Relaxed structures from a DFT study of interstitial H at the I1 stacking fault on (0001) in GaN (P63mc)

They can include metastable forms and reference structures, such as a clean host or a free molecule. Learned potentials proposed many of the starting structures, and made any amorphous part.

A guest at one site (Ga108HN108, charge +1), relaxed in r2SCAN:
217
Lattice="9.551 -5.5143 0 0 11.0286 0 -1.5918 0.9191 23.3344" pbc="T T T"
Ga 3.183 0.001 -0.002
Ga 4.775 2.757 -0.002
N 4.775 -2.755 1.951
N 7.96 -2.757 1.951
N 0.001 0.001 1.953
N 3.183 0.002 1.956
N 6.366 0.001 1.954
N 1.593 2.757 1.956
N 4.774 2.757 1.956
N 7.958 2.757 1.951
N 0.001 5.514 1.951
N 3.183 5.514 1.953
N 6.366 5.514 1.951
N 1.592 8.273 1.951
Ga 6.367 -3.676 2.581
Ga 1.592 -0.919 2.585
Ga 4.775 -0.919 2.585
Ga 7.959 -0.919 2.581
Ga 0 1.839 2.585
Ga 3.183 1.839 2.59
Ga 6.367 1.839 2.585
Ga 1.591 4.596 2.585
Ga 4.775 4.596 2.585
Ga 7.959 4.596 2.581
Ga 0 7.353 2.581
Ga 3.183 7.353 2.581
N 6.367 -3.676 4.538
N 1.593 -0.918 4.548
N 4.773 -0.918 4.548
N 7.958 -0.918 4.539
N 0.001 1.84 4.548
N 6.366 1.84 4.548
N 1.591 4.594 4.548
N 4.776 4.594 4.548
N 7.96 4.596 4.539
N 0 7.353 4.538
N 3.183 7.352 4.539
N 3.183 1.839 4.56
Ga 7.956 -2.754 5.169
Ga 3.183 -0.005 5.174
Ga 6.369 -0.001 5.171
Ga 1.586 2.761 5.173
Ga 4.78 2.761 5.173
Ga 7.962 2.76 5.17
Ga -0.004 5.517 5.169
Ga 3.183 5.517 5.171
Ga 6.371 5.517 5.169
Ga 1.592 8.268 5.169
Ga 4.775 8.268 5.17
Ga -0.002 11.028 5.171
N 7.957 -2.755 7.127
N 6.369 -0.001 7.13
N 7.961 2.76 7.127
N -0.003 5.515 7.127
N 3.183 5.518 7.13
N 6.37 5.515 7.127
N 1.592 8.27 7.127
N 4.774 8.269 7.127
N -0.003 11.028 7.13
N 3.183 0.002 7.162
N 1.593 2.757 7.162
N 4.774 2.757 7.162
Ga 3.183 1.839 7.686
Ga 6.367 -3.676 7.761
Ga 4.791 -0.93 7.761
Ga 7.961 -0.92 7.767
Ga -0.018 1.831 7.761
Ga 6.385 1.831 7.761
Ga 1.589 4.615 7.761
Ga 4.777 4.615 7.761
Ga 7.956 4.594 7.767
Ga 0 7.353 7.761
Ga 3.183 7.356 7.767
Ga 1.576 10.099 7.761
N 6.367 -3.676 9.716
N 4.796 -0.94 9.714
N 7.959 -0.918 9.722
N -0.029 1.831 9.714
N 6.396 1.831 9.714
N 1.583 4.624 9.714
N 4.783 4.624 9.714
N 7.959 4.596 9.722
N 0 7.353 9.716
N 3.183 7.353 9.722
N 1.571 10.089 9.714
N 3.184 1.839 9.877
Ga 7.936 -2.751 10.369
Ga 3.183 -0.151 10.356
Ga 6.374 -0.003 10.371
Ga 1.46 2.833 10.356
Ga 4.906 2.833 10.356
Ga 7.982 2.764 10.369
Ga -0.017 5.532 10.369
Ga 3.183 5.523 10.371
Ga 6.384 5.532 10.369
Ga 1.585 8.249 10.369
Ga 4.782 8.249 10.369
Ga -0.007 11.025 10.371
H 3.183 1.838 10.91
N 4.776 -2.757 12.317
N 7.958 -2.757 12.317
N 3.183 -0.003 12.301
N 6.37 -0.001 12.316
N 1.589 2.759 12.301
N 4.778 2.759 12.301
N 7.96 2.758 12.317
N -0.001 5.516 12.317
N 3.183 5.518 12.316
N 6.367 5.515 12.317
N 1.591 8.271 12.317
N -0.003 11.027 12.316
Ga 7.958 -4.593 12.971
Ga 6.367 -1.839 12.971
Ga 1.582 0.914 12.966
Ga 4.785 0.914 12.966
Ga 7.96 0.921 12.971
Ga -0.008 3.681 12.976
Ga 3.183 3.688 12.966
Ga 6.375 3.681 12.976
Ga 1.59 6.434 12.971
Ga 4.777 6.434 12.971
Ga 0 9.189 12.971
Ga 3.183 9.182 12.976
N 7.959 -4.595 14.915
N 3.183 -1.837 14.916
N 6.367 -1.837 14.915
N 1.593 0.92 14.907
N 4.774 0.92 14.908
N 7.959 0.92 14.915
N 0 3.677 14.916
N 3.183 3.676 14.907
N 6.367 3.677 14.916
N 1.592 6.434 14.915
N 4.775 6.434 14.915
N 0 9.191 14.915
Ga 4.776 -2.757 15.563
Ga 7.958 -2.757 15.563
Ga 0 0 15.561
Ga 3.183 0.001 15.56
Ga 6.367 0 15.561
Ga 1.592 2.757 15.56
Ga 4.775 2.757 15.56
Ga 7.96 2.757 15.563
Ga 0 5.516 15.563
Ga 3.183 5.515 15.561
Ga 6.367 5.516 15.563
Ga 1.591 8.271 15.563
N 4.775 -2.757 17.509
N 7.959 -2.756 17.509
N 0.001 0.001 17.507
N 3.183 0.001 17.506
N 6.366 0.001 17.508
N 1.592 2.757 17.506
N 4.775 2.757 17.506
N 7.959 2.758 17.509
N 0 5.515 17.509
N 3.183 5.514 17.507
N 6.367 5.515 17.509
N 1.592 8.272 17.509
Ga 7.959 -4.595 18.152
Ga 3.183 -1.837 18.152
Ga 6.367 -1.837 18.152
Ga 1.592 0.92 18.152
Ga 4.775 0.92 18.152
Ga 7.959 0.919 18.152
Ga 0 3.676 18.152
Ga 3.183 3.676 18.152
Ga 6.367 3.677 18.152
Ga 1.592 6.433 18.152
Ga 4.775 6.433 18.152
Ga 0 9.191 18.152
N 7.959 -4.595 20.102
N 3.183 -1.837 20.102
N 6.367 -1.837 20.102
N 1.592 0.92 20.102
N 4.775 0.92 20.102
N 7.959 0.919 20.102
N 0 3.676 20.102
N 3.183 3.676 20.102
N 6.367 3.676 20.102
N 1.592 6.434 20.102
N 4.775 6.434 20.102
N 0 9.191 20.102
Ga 4.775 -2.757 20.741
Ga 7.959 -2.757 20.742
Ga 0 0.001 20.742
Ga 3.183 0.001 20.742
Ga 6.367 0.001 20.742
Ga 1.592 2.758 20.742
Ga 4.775 2.758 20.742
Ga 7.959 2.758 20.741
Ga 0 5.514 20.742
Ga 3.183 5.514 20.742
Ga 6.367 5.515 20.741
Ga 1.592 8.272 20.741
N 4.775 -2.757 22.694
N 7.96 -2.756 22.695
N 0 0.001 22.695
N 3.183 0.001 22.695
N 6.367 0.001 22.695
N 1.592 2.758 22.696
N 4.774 2.758 22.695
N 7.959 2.758 22.694
N 0 5.514 22.695
N 3.183 5.514 22.695
N 6.368 5.515 22.695
N 1.592 8.271 22.695
Ga 3.183 -1.837 23.329
Ga 6.367 -1.838 23.329
Ga -1.592 0.92 23.33
Ga 4.775 0.92 23.331
Ga 0 3.676 23.332
Ga 6.367 3.676 23.329
Ga -1.592 6.434 23.329
Ga 1.592 6.433 23.33
Ga 4.775 6.434 23.329
Ga 0 9.191 23.329

A guest at one site (Ga108HN108, charge +1), relaxed in r2SCAN:
217
Lattice="9.551 -5.5143 0 0 11.0286 0 -1.5918 0.9191 23.3344" pbc="T T T"
N 7.953 -2.753 1.95
N -0.007 5.519 1.95
N 3.179 5.519 1.949
N 6.363 5.518 1.95
N 1.587 8.274 1.95
N -0.006 11.031 1.949
N 4.771 -2.754 1.95
N 3.179 0.003 1.953
N 6.363 0.003 1.95
N 1.586 2.761 1.953
N 4.771 2.76 1.953
N 7.954 2.761 1.95
Ga 6.362 -3.673 2.583
Ga 4.772 -0.917 2.581
Ga 7.954 -0.915 2.583
Ga -0.009 1.84 2.577
Ga 3.179 1.841 2.581
Ga 6.364 1.84 2.581
Ga 1.586 4.603 2.577
Ga 4.771 4.601 2.579
Ga 7.953 4.598 2.582
Ga -0.005 7.356 2.583
Ga 3.179 7.357 2.582
Ga 1.585 10.111 2.579
N 6.36 -3.672 4.541
N 4.771 -0.916 4.541
N 7.951 -0.914 4.543
N -0.014 1.84 4.535
N 3.175 1.844 4.547
N 6.363 1.841 4.541
N 1.584 4.607 4.535
N 4.77 4.604 4.538
N 7.952 4.599 4.541
N -0.007 7.357 4.541
N 3.177 7.358 4.541
N 1.582 10.111 4.538
Ga 1.57 2.77 5.141
Ga 7.949 -2.752 5.171
Ga 3.175 -0.006 5.155
Ga 6.36 0.005 5.174
Ga 4.777 2.768 5.155
Ga 7.954 2.762 5.172
Ga -0.009 5.521 5.171
Ga 3.178 5.521 5.169
Ga 6.362 5.52 5.172
Ga 1.585 8.273 5.172
Ga 4.769 8.274 5.172
Ga -0.008 11.031 5.169
N 4.767 -2.752 7.133
N 7.949 -2.751 7.131
N -0.007 0.003 7.131
N 3.171 0.004 7.124
N 6.356 0.007 7.138
N 1.554 2.779 7.11
N 4.766 2.767 7.124
N 7.951 2.763 7.133
N -0.01 5.521 7.131
N 3.178 5.519 7.131
N 6.361 5.519 7.132
N 1.585 8.275 7.132
Ga 3.137 1.865 7.615
Ga 6.36 -3.671 7.763
Ga 4.766 -0.921 7.761
Ga 7.951 -0.914 7.765
Ga -0.019 1.838 7.754
Ga 6.365 1.847 7.761
Ga 1.583 4.612 7.754
Ga 4.771 4.607 7.762
Ga 7.952 4.6 7.766
Ga -0.007 7.357 7.763
Ga 3.176 7.358 7.766
Ga 1.58 10.109 7.762
H 4.145 1.284 9.35
N 6.378 -3.666 9.721
N 4.761 -0.911 9.73
N 7.958 -0.918 9.723
N 0.024 1.83 9.717
N 3.299 1.772 9.678
N 6.354 1.847 9.73
N 1.611 4.579 9.717
N 4.782 4.629 9.724
N 7.956 4.594 9.724
N -0.003 7.339 9.721
N 3.183 7.356 9.724
N 1.566 10.088 9.724
Ga 7.962 -2.752 10.365
Ga 3.133 -0.13 10.444
Ga 6.371 -0.002 10.376
Ga 1.539 2.788 10.384
Ga 7.969 2.756 10.367
Ga 4.863 2.867 10.444
Ga -0.003 5.51 10.365
Ga 3.186 5.529 10.373
Ga 6.384 5.536 10.37
Ga 1.582 8.246 10.37
Ga 4.782 8.264 10.367
Ga -0.011 11.02 10.373
N 4.782 -2.76 12.318
N 7.97 -2.76 12.314
N 0.003 -0.003 12.32
N 3.183 -0.012 12.35
N 6.372 -0.002 12.321
N 1.618 2.743 12.302
N 4.786 2.764 12.35
N 7.965 2.754 12.318
N 0.008 5.507 12.314
N 3.188 5.513 12.32
N 6.374 5.514 12.32
N 1.596 8.266 12.32
Ga 7.964 -4.595 12.973
Ga 6.375 -1.842 12.97
Ga 1.588 0.909 12.983
Ga 4.786 0.913 12.978
Ga 7.967 0.916 12.97
Ga 0.005 3.674 12.969
Ga 3.191 3.685 12.984
Ga 6.392 3.684 12.991
Ga 1.595 6.43 12.973
Ga 4.783 6.431 12.973
Ga 0.006 9.186 12.973
Ga 3.189 9.166 12.991
N 7.964 -4.597 14.917
N 6.373 -1.841 14.915
N 1.595 0.918 14.92
N 4.779 0.917 14.918
N 7.965 0.916 14.915
N 0.009 3.671 14.91
N 3.186 3.675 14.92
N 6.375 3.676 14.927
N 1.596 6.431 14.917
N 4.78 6.431 14.917
N 0.005 9.189 14.917
N 3.188 9.185 14.927
Ga 4.783 -2.761 15.568
Ga 7.965 -2.759 15.563
Ga 3.188 -0.003 15.567
Ga 6.373 -0.003 15.564
Ga 1.596 2.755 15.57
Ga 4.78 2.756 15.567
Ga 7.967 2.753 15.568
Ga 0.005 5.511 15.563
Ga 3.187 5.515 15.567
Ga 6.372 5.516 15.569
Ga 1.593 8.268 15.569
Ga 0.002 11.026 15.567
N 4.779 -2.758 17.512
N 7.963 -2.757 17.508
N 0.002 -0.001 17.512
N 3.186 -0.001 17.511
N 6.37 -0.001 17.509
N 1.594 2.756 17.513
N 4.777 2.757 17.511
N 7.962 2.755 17.512
N 0.002 5.512 17.508
N 3.186 5.514 17.512
N 6.37 5.514 17.513
N 1.593 8.27 17.513
Ga 7.962 -4.595 18.155
Ga 3.186 -1.839 18.154
Ga 6.37 -1.839 18.154
Ga 1.594 0.918 18.156
Ga 4.778 0.918 18.154
Ga 7.961 0.917 18.154
Ga 0.002 3.676 18.156
Ga 3.186 3.676 18.156
Ga 6.37 3.675 18.154
Ga 1.593 6.432 18.155
Ga 4.777 6.433 18.156
Ga 0.002 9.19 18.156
N 7.959 -4.594 20.103
N 3.184 -1.837 20.103
N 6.368 -1.838 20.102
N 1.592 0.92 20.104
N 4.775 0.92 20.103
N 7.959 0.919 20.102
N 0 3.677 20.104
N 3.183 3.677 20.104
N 6.367 3.677 20.103
N 1.591 6.433 20.103
N 4.775 6.434 20.104
N 0 9.191 20.104
Ga 4.775 -2.756 20.742
Ga 7.959 -2.756 20.743
Ga 0 0.001 20.743
Ga 3.183 0.001 20.743
Ga 6.367 0.001 20.742
Ga 1.592 2.758 20.743
Ga 4.775 2.758 20.743
Ga 7.959 2.758 20.742
Ga -0.001 5.515 20.743
Ga 3.183 5.515 20.743
Ga 6.367 5.515 20.742
Ga 1.592 8.272 20.742
N 4.773 -2.755 22.694
N 7.956 -2.755 22.695
N -0.002 0.002 22.695
N 3.181 0.002 22.695
N 6.364 0.002 22.693
N 1.589 2.759 22.696
N 4.773 2.759 22.695
N 7.956 2.759 22.694
N -0.003 5.516 22.695
N 3.181 5.516 22.695
N 6.365 5.516 22.694
N 1.589 8.274 22.694
Ga 7.956 -4.594 23.328
Ga 3.181 -1.836 23.329
Ga 6.364 -1.835 23.329
Ga 1.589 0.921 23.33
Ga 4.773 0.921 23.329
Ga 7.955 0.922 23.329
Ga -0.003 3.678 23.33
Ga 3.181 3.678 23.33
Ga 6.365 3.678 23.329
Ga 1.589 6.436 23.328
Ga 4.773 6.436 23.329
Ga -0.003 9.192 23.329

A guest at one site (Ga108HN108, charge +1), relaxed in r2SCAN:
217
Lattice="9.551 -5.5143 0 0 11.0286 0 -1.5918 0.9191 23.3344" pbc="T T T"
H 1.591 1.643 1.58
N 7.927 -2.747 1.945
N 6.364 0.001 1.947
N 1.592 2.623 1.899
N 4.808 2.767 1.945
N 7.973 2.752 1.943
N 0.004 5.489 1.939
N 3.18 5.489 1.939
N 6.371 5.516 1.947
N 1.592 8.273 1.947
N 4.762 8.266 1.943
N 0.001 0.016 1.953
N 3.184 0.016 1.953
Ga 4.778 -0.93 2.591
Ga 7.945 -0.916 2.597
Ga 6.395 1.835 2.594
Ga 4.791 4.598 2.597
Ga 7.958 4.585 2.591
Ga 1.592 4.656 2.606
Ga 6.341 7.349 2.594
Ga 0.006 7.352 2.59
Ga 3.178 7.352 2.59
Ga 1.592 10.106 2.604
Ga -0.139 1.817 2.668
Ga 3.323 1.817 2.668
N 4.774 -0.926 4.54
N 7.957 -0.925 4.543
N 6.371 1.833 4.543
N 1.592 4.567 4.522
N 4.779 4.589 4.543
N 7.961 4.588 4.54
N 0.004 7.339 4.537
N 3.181 7.339 4.537
N 6.365 7.348 4.543
N 1.592 10.105 4.548
N -0.013 1.833 4.573
N 3.198 1.833 4.573
Ga 7.94 -2.753 5.214
Ga 3.187 -0.019 5.205
Ga 6.364 -0.004 5.193
Ga 1.592 2.742 5.2
Ga 7.964 2.749 5.191
Ga 4.795 2.761 5.213
Ga -0.006 5.505 5.191
Ga 3.19 5.505 5.191
Ga 6.371 5.51 5.193
Ga 1.592 8.261 5.191
Ga 4.771 8.263 5.191
Ga -0.002 11.01 5.205
N 7.956 -2.76 7.149
N 3.184 -0.006 7.144
N 6.367 -0.005 7.138
N 1.592 2.751 7.137
N 4.78 2.754 7.149
N 7.962 2.751 7.136
N 0.003 5.506 7.132
N 3.181 5.506 7.132
N 6.368 5.51 7.138
N 1.592 8.266 7.135
N 4.774 8.266 7.136
N 0 11.022 7.144
Ga 4.778 -0.926 7.788
Ga 7.959 -0.921 7.789
Ga -0.001 1.833 7.789
Ga 3.186 1.833 7.789
Ga 6.372 1.832 7.789
Ga 1.592 4.589 7.787
Ga 4.777 4.594 7.788
Ga 7.958 4.589 7.788
Ga 0.002 7.347 7.783
Ga 3.183 7.347 7.783
Ga 6.364 7.347 7.789
Ga 1.592 10.102 7.789
N 4.777 -0.922 9.733
N 7.96 -0.92 9.733
N 0.001 1.836 9.733
N 3.184 1.836 9.733
N 6.369 1.835 9.734
N 1.592 4.592 9.731
N 4.775 4.594 9.733
N 7.959 4.592 9.733
N 0.001 7.349 9.73
N 3.184 7.349 9.729
N 6.367 7.35 9.734
N 1.592 10.106 9.733
Ga 7.959 -2.759 10.374
Ga 3.184 -0.003 10.374
Ga 6.368 -0.003 10.376
Ga 1.592 2.754 10.375
Ga 4.776 2.755 10.374
Ga 7.961 2.754 10.374
Ga 0.001 5.512 10.375
Ga 3.184 5.512 10.375
Ga 6.368 5.512 10.375
Ga 1.592 8.268 10.373
Ga 4.775 8.268 10.374
Ga 0 11.026 10.374
N 4.775 -2.757 12.324
N 7.96 -2.757 12.324
N 0 0 12.324
N 3.184 0 12.324
N 6.368 0 12.325
N 1.592 2.757 12.325
N 4.776 2.757 12.324
N 7.96 2.757 12.324
N 0.001 5.514 12.325
N 3.184 5.514 12.324
N 6.368 5.514 12.325
N 1.592 8.271 12.324
Ga 7.96 -4.595 12.967
Ga 3.184 -1.838 12.966
Ga 6.367 -1.838 12.966
Ga 1.592 0.919 12.967
Ga 4.776 0.919 12.966
Ga 7.96 0.919 12.967
Ga 0 3.676 12.967
Ga 3.184 3.676 12.966
Ga 6.368 3.676 12.966
Ga 1.592 6.434 12.967
Ga 4.776 6.433 12.966
Ga 0.001 9.191 12.966
N 7.96 -4.592 14.918
N 3.184 -1.835 14.917
N 6.368 -1.836 14.918
N 1.592 0.922 14.918
N 4.776 0.922 14.917
N 7.96 0.922 14.918
N 0 3.679 14.919
N 3.184 3.678 14.918
N 6.368 3.679 14.917
N 1.592 6.436 14.919
N 4.776 6.436 14.917
N 0 9.193 14.917
Ga 4.775 -2.755 15.552
Ga 7.959 -2.754 15.554
Ga 0 0.003 15.553
Ga 3.184 0.003 15.553
Ga 6.367 0.003 15.551
Ga 1.592 2.76 15.554
Ga 4.777 2.76 15.552
Ga 7.96 2.761 15.552
Ga 0 5.517 15.553
Ga 3.185 5.517 15.552
Ga 6.368 5.517 15.553
Ga 1.592 8.275 15.552
N 4.775 -2.752 17.507
N 7.959 -2.752 17.51
N 0 0.005 17.508
N 3.184 0.005 17.508
N 6.366 0.005 17.506
N 1.592 2.762 17.51
N 4.777 2.762 17.507
N 7.96 2.764 17.507
N 0 5.52 17.51
N 3.186 5.52 17.506
N 6.368 5.519 17.508
N 1.592 8.279 17.507
Ga 7.96 -4.592 18.139
Ga 3.184 -1.832 18.14
Ga 6.365 -1.832 18.137
Ga 1.592 0.922 18.139
Ga 4.775 0.925 18.14
Ga 7.956 0.927 18.134
Ga 0 3.682 18.139
Ga 3.187 3.682 18.137
Ga 6.368 3.682 18.14
Ga 1.596 6.441 18.135
Ga 4.777 6.439 18.14
Ga 0 9.196 18.141
N 7.959 -4.591 20.098
N 3.184 -1.83 20.099
N 6.363 -1.83 20.095
N 1.592 0.923 20.098
N 4.775 0.926 20.098
N 7.954 0.931 20.093
N 0 3.686 20.104
N 3.188 3.685 20.095
N 6.367 3.684 20.099
N 1.598 6.445 20.093
N 4.777 6.441 20.098
N 0 9.199 20.1
Ga 4.774 -2.751 20.729
Ga 7.95 -2.754 20.712
Ga 0 0.008 20.732
Ga 3.186 0.006 20.729
Ga 6.365 0.007 20.726
Ga 1.602 2.76 20.712
Ga 4.778 2.763 20.729
Ga 7.959 2.768 20.728
Ga 0 5.539 20.698
Ga 3.187 5.522 20.726
Ga 6.366 5.521 20.729
Ga 1.593 8.282 20.728
N 4.775 -2.75 22.689
N 7.956 -2.745 22.681
N 0 0.013 22.696
N 3.185 0.009 22.691
N 6.366 0.007 22.688
N 1.596 2.769 22.681
N 4.777 2.764 22.689
N 7.96 2.768 22.689
N 3.186 5.521 22.688
N 6.367 5.523 22.691
N 0 5.557 22.667
N 1.592 8.282 22.689
Ga 0 3.728 23.174
Ga 7.954 -4.589 23.319
Ga 3.184 -1.83 23.32
Ga 6.361 -1.829 23.318
Ga 1.598 0.925 23.319
Ga 4.775 0.927 23.324
Ga 7.949 0.934 23.311
Ga 3.191 3.685 23.318
Ga 6.368 3.684 23.32
Ga 1.603 6.448 23.311
Ga 4.777 6.441 23.324
Ga 0 9.2 23.323

A guest at one site (Ga108HN108, charge +1), relaxed in r2SCAN:
217
Lattice="9.551 -5.5143 0 0 11.0286 0 -1.5918 0.9191 23.3344" pbc="T T T"
Ga 9.546 -5.511 0.005
Ga 7.958 -2.756 0.005
Ga 3.183 0.001 0.045
Ga 6.372 0.003 0.005
Ga 1.587 2.76 0.005
Ga 4.78 2.76 0.005
Ga 7.96 2.758 0.005
Ga 0 5.515 0.007
Ga 3.183 5.514 0.005
Ga 6.367 5.515 0.007
Ga 1.591 8.267 0.005
Ga 4.775 8.267 0.005
N 4.775 -2.755 1.949
N 7.959 -2.757 1.95
N 0.001 0 1.949
N 6.366 0 1.949
N 1.593 2.757 1.949
N 4.774 2.757 1.949
N 7.959 2.757 1.95
N 3.183 5.515 1.95
N 1.592 8.273 1.949
N 3.183 0.001 1.963
N 0 5.515 1.951
N 6.367 5.515 1.951
Ga 6.368 -3.676 2.598
Ga 4.781 -0.922 2.605
Ga 7.96 -0.919 2.598
Ga 0 1.839 2.598
Ga 3.184 1.846 2.604
Ga 6.367 1.839 2.598
Ga 1.592 4.597 2.598
Ga 4.775 4.597 2.598
Ga 7.958 4.595 2.598
Ga -0.001 7.353 2.598
Ga 3.184 7.353 2.598
Ga 1.586 10.107 2.604
N 6.367 -3.675 4.544
N 1.592 -0.919 4.547
N 4.776 -0.919 4.547
N 7.959 -0.918 4.544
N 0 1.839 4.544
N 3.184 1.839 4.547
N 6.367 1.839 4.544
N 1.592 4.595 4.544
N 4.775 4.595 4.544
N 7.96 4.596 4.544
N 0 7.353 4.544
N 3.184 7.353 4.544
Ga 4.775 -2.758 5.19
Ga 7.959 -2.757 5.188
Ga -0.001 0.001 5.19
Ga 3.183 0.001 5.191
Ga 6.368 0.001 5.19
Ga 1.591 2.758 5.19
Ga 4.776 2.758 5.19
Ga 7.959 2.758 5.188
Ga 0 5.515 5.188
Ga 3.184 5.515 5.188
Ga 6.367 5.515 5.188
Ga 1.592 8.271 5.19
N 4.775 -2.757 7.138
N 7.959 -2.757 7.137
N 0 0.001 7.138
N 3.183 0.001 7.139
N 6.367 0.001 7.138
N 1.592 2.757 7.138
N 4.775 2.758 7.138
N 7.959 2.758 7.137
N 0 5.515 7.137
N 3.184 5.515 7.137
N 6.367 5.515 7.137
N 1.592 8.272 7.138
Ga 6.368 -3.676 7.777
Ga 1.592 -0.918 7.779
Ga 4.775 -0.918 7.778
Ga 7.959 -0.919 7.777
Ga 0 1.839 7.779
Ga 3.184 1.839 7.779
Ga 6.368 1.839 7.778
Ga 1.592 4.596 7.778
Ga 4.776 4.596 7.777
Ga 7.959 4.596 7.778
Ga 0 7.353 7.777
Ga 3.183 7.353 7.778
N 6.367 -3.675 9.73
N 1.592 -0.918 9.732
N 4.775 -0.918 9.731
N 7.959 -0.919 9.73
N 0 1.839 9.732
N 3.184 1.839 9.732
N 6.368 1.839 9.731
N 1.592 4.595 9.731
N 4.776 4.596 9.73
N 7.96 4.596 9.731
N 0 7.353 9.73
N 3.183 7.353 9.731
Ga 4.775 -2.757 10.364
Ga 7.959 -2.757 10.365
Ga 0 0.001 10.366
Ga 3.183 0.001 10.366
Ga 6.367 0.001 10.364
Ga 1.592 2.757 10.366
Ga 4.776 2.758 10.365
Ga 7.96 2.758 10.364
Ga 0 5.514 10.364
Ga 3.184 5.514 10.364
Ga 6.368 5.515 10.364
Ga 1.592 8.272 10.365
N 4.775 -2.756 12.321
N 7.96 -2.757 12.323
N 0.001 0.001 12.326
N 3.183 0.001 12.326
N 6.367 0.001 12.321
N 1.592 2.756 12.326
N 4.775 2.757 12.323
N 7.96 2.758 12.322
N 0 5.514 12.321
N 3.184 5.514 12.322
N 6.368 5.515 12.321
N 1.592 8.273 12.323
Ga 7.959 -4.595 12.958
Ga 3.184 -1.838 12.958
Ga 6.367 -1.838 12.955
Ga 1.592 0.92 12.962
Ga 4.776 0.919 12.958
Ga 7.959 0.92 12.954
Ga 0 3.677 12.958
Ga 3.184 3.677 12.958
Ga 6.368 3.677 12.955
Ga 1.592 6.434 12.955
Ga 4.776 6.434 12.954
Ga 0 9.191 12.958
N 7.96 -4.596 14.919
N 3.184 -1.837 14.919
N 6.368 -1.838 14.911
N 1.592 0.919 14.931
N 4.775 0.918 14.919
N 7.959 0.92 14.911
N 0.001 3.677 14.919
N 3.182 3.677 14.919
N 6.367 3.676 14.911
N 1.592 6.435 14.911
N 4.776 6.434 14.911
N -0.001 9.192 14.919
Ga 4.779 -2.758 15.542
Ga 7.957 -2.756 15.543
Ga 3.189 -0.003 15.544
Ga 6.371 -0.002 15.542
Ga 1.592 2.763 15.544
Ga 4.777 2.759 15.543
Ga 7.956 2.756 15.542
Ga 0 5.519 15.542
Ga 3.183 5.518 15.542
Ga 6.364 5.513 15.542
Ga 1.592 8.27 15.543
Ga -0.005 11.026 15.544
N 4.778 -2.757 17.499
N 7.957 -2.756 17.502
N 0.001 0.001 17.529
N 3.184 0 17.528
N 6.369 -0.002 17.499
N 1.592 2.757 17.529
N 4.778 2.759 17.502
N 7.957 2.757 17.499
N 0.001 5.517 17.499
N 3.183 5.517 17.499
N 6.366 5.513 17.499
N 1.592 8.27 17.502
Ga 6.365 -1.837 18.139
Ga 1.593 0.919 18.058
Ga 4.792 0.926 18.131
Ga 7.959 0.92 18.132
Ga -0.014 3.687 18.132
Ga 3.198 3.687 18.132
Ga 6.369 3.678 18.139
Ga 1.592 6.432 18.139
Ga 4.776 6.434 18.132
Ga 7.943 6.441 18.132
Ga -0.002 9.174 18.132
Ga 3.186 9.173 18.131
N 6.368 -1.838 20.094
N 4.804 0.926 20.086
N 7.959 0.92 20.087
N -0.02 3.698 20.086
N 3.203 3.698 20.086
N 6.366 3.676 20.094
N 1.592 6.435 20.094
N 4.775 6.434 20.087
N 7.931 6.441 20.086
N -0.009 9.164 20.086
N 3.192 9.163 20.086
N 1.591 0.92 20.184
Ga 7.954 -2.754 20.746
Ga 3.317 -0.076 20.728
Ga 6.391 -0.005 20.742
Ga 7.942 2.741 20.742
Ga 4.78 2.761 20.746
Ga 1.591 2.908 20.729
Ga -0.007 5.538 20.742
Ga 3.19 5.538 20.742
Ga 6.344 5.509 20.742
Ga 1.591 8.266 20.746
Ga 4.793 8.254 20.742
Ga -0.131 10.955 20.729
H 1.599 0.916 21.209
N 4.776 -2.757 22.688
N 7.96 -2.757 22.69
N 0.001 0.002 22.674
N 3.182 0.002 22.673
N 6.368 0 22.688
N 1.592 2.756 22.674
N 4.775 2.757 22.69
N 7.958 2.758 22.689
N 0 5.516 22.689
N 3.183 5.516 22.689
N 6.367 5.515 22.689
N 1.592 8.273 22.69
